Relaxed crystal structures

InTaOBr4 (C2), relaxed in r2SCAN+rVV10:
{"group": "C2", "cell": {"a": 13.133, "b": 3.864, "c": 7.689, "beta": 107.65}, "sites": [["Ta", "2a", 0, 0.04, 0], ["O", "2a", 0, 0.5224, 0], ["In", "2b", 0, 0.5283, 0.5], ["Br", "4c", 0.1456, 0.017, 0.3079], ["Br", "4c", 0.1408, 1.017, 0.8346]]}

In2ZrBr6 (R-3), relaxed in r2SCAN+rVV10:
{"group": "R-3", "cell": {"a": 7.49, "c": 17.689}, "sites": [["In", "6c", 0, 0, 0.276], ["Zr", "3a", 0, 0, 0], ["Br", "18f", 0.0078, 0.4392, 0.7508]]}

In2HfBr6 (P-3), relaxed in r2SCAN+rVV10:
{"group": "P-3", "cell": {"a": 7.382, "c": 6.051}, "sites": [["Hf", "1a", 0, 0, 0], ["In", "2d", "1/3", "2/3", 0.8349], ["Br", "6g", 0.6673, 0.7866, 0.2431]]}

RbInZrBr6 (R3), relaxed in r2SCAN+rVV10:
{"group": "R3", "cell": {"a": 7.494, "c": 18.112}, "sites": [["Zr", "3a", 0, 0, 0], ["In", "3a", 0, 0, 0.2796], ["Rb", "3a", 0, 0, 0.7507], ["Br", "9b", 0.2031, 0.8735, 0.0835], ["Br", "9b", 0.7868, 0.1142, 0.9178]]}

In2ZrBr3Cl3 (R3), relaxed in r2SCAN+rVV10:
{"group": "R3", "cell": {"a": 7.358, "c": 17.102}, "sites": [["Zr", "3a", 0, 0, 0], ["In", "3a", 0, 0, 0.2661], ["In", "3a", 0, 0, 0.7309], ["Br", "9b", 0.2265, 0.8976, 0.09], ["Cl", "9b", 0.7811, 0.0955, 0.9211]]}

In2ZrBr3Cl3 (P1), relaxed in r2SCAN+rVV10:
{"group": "P1", "cell": {"a": 7.057, "b": 7.107, "c": 7.196, "alpha": 118.62, "beta": 118.4, "gamma": 89.75}, "sites": [["In", "1a", 0, 0, 0], ["In", "1a", 0.4796, 0.5078, 0.9777], ["Zr", "1a", 0.7423, 0.2669, 0.4724], ["Br", "1a", 0.0507, 0.4595, 0.4585], ["Br", "1a", 0.486, 0.0403, 0.9737], ["Br", "1a", 0.9328, 0.9423, 0.4268], ["Cl", "1a", 0.4554, 0.0724, 0.4712], ["Cl", "1a", 0.566, 0.5682, 0.489], ["Cl", "1a", 0.9911, 0.4755, 0.9337]]}

In2ZrBr3Cl3 (Cm), relaxed in r2SCAN+rVV10:
{"group": "Cm", "cell": {"a": 9.755, "b": 10.783, "c": 6.99, "beta": 134.2}, "sites": [["In", "4b", 0, 0.2429, 0], ["Zr", "2a", 0.0069, 0, 0.5028], ["Br", "2a", 0.6912, 0, 0.9919], ["Br", "4b", 0.0031, 0.2459, 0.4959], ["Cl", "2a", 0.1904, 0, 0.381], ["Cl", "2a", 0.3008, 0, 0.979], ["Cl", "2a", 0.8145, 0, 0.6094]]}

ScIn3Br6 (R-3), relaxed in vdW-DF-cx:
{"group": "R-3", "cell": {"a": 8.31, "c": 16.789}, "sites": [["Sc", "3a", 0, 0, 0], ["In", "3b", 0, 0, 0.5], ["In", "6c", 0, 0, 0.2376], ["Br", "18f", 0.0362, 0.2747, 0.0911]]}

NaInZrBr6 (R3), relaxed in vdW-DF-cx:
{"group": "R3", "cell": {"a": 7.408, "c": 17.975}, "sites": [["Zr", "3a", 0, 0, 0], ["In", "3a", 0, 0, 0.2967], ["Na", "3a", 0, 0, 0.6904], ["Br", "9b", 0.2721, 0.9613, 0.083], ["Br", "9b", 0.7513, 0.0676, 0.9142]]}

NaInHfBr6 (R3), relaxed in r2SCAN+rVV10:
{"group": "R3", "cell": {"a": 7.351, "c": 17.911}, "sites": [["Hf", "3a", 0, 0, 0], ["In", "3a", 0, 0, 0.2805], ["Na", "3a", 0, 0, 0.6936], ["Br", "9b", 0.2654, 0.9493, 0.0818], ["Br", "9b", 0.7631, 0.0839, 0.9143]]}

LiInHfBr6 (R3), relaxed in r2SCAN:
{"group": "R3", "cell": {"a": 7.307, "c": 18.889}, "sites": [["Hf", "3a", 0, 0, 0], ["In", "3a", 0, 0, 0.2893], ["Li", "3a", 0, 0, 0.656], ["Br", "9b", 0.2818, 0.9704, 0.0746], ["Br", "9b", 0.7622, 0.083, 0.9145]]}

AgInHfBr6 (R3), relaxed in vdW-DF-cx:
{"group": "R3", "cell": {"a": 7.219, "c": 18.098}, "sites": [["Hf", "3a", 0, 0, 0], ["In", "3a", 0, 0, 0.3], ["Ag", "3a", 0, 0, 0.6954], ["Br", "9b", 0.2874, 0.9825, 0.0846], ["Br", "9b", 0.7533, 0.0759, 0.9161]]}

KInZrBr6 (R3), relaxed in r2SCAN+rVV10:
{"group": "R3", "cell": {"a": 7.489, "c": 17.793}, "sites": [["Zr", "3a", 0, 0, 0], ["In", "3a", 0, 0, 0.2762], ["K", "3a", 0, 0, 0.747], ["Br", "9b", 0.2236, 0.8966, 0.0839], ["Br", "9b", 0.7751, 0.0999, 0.916]]}
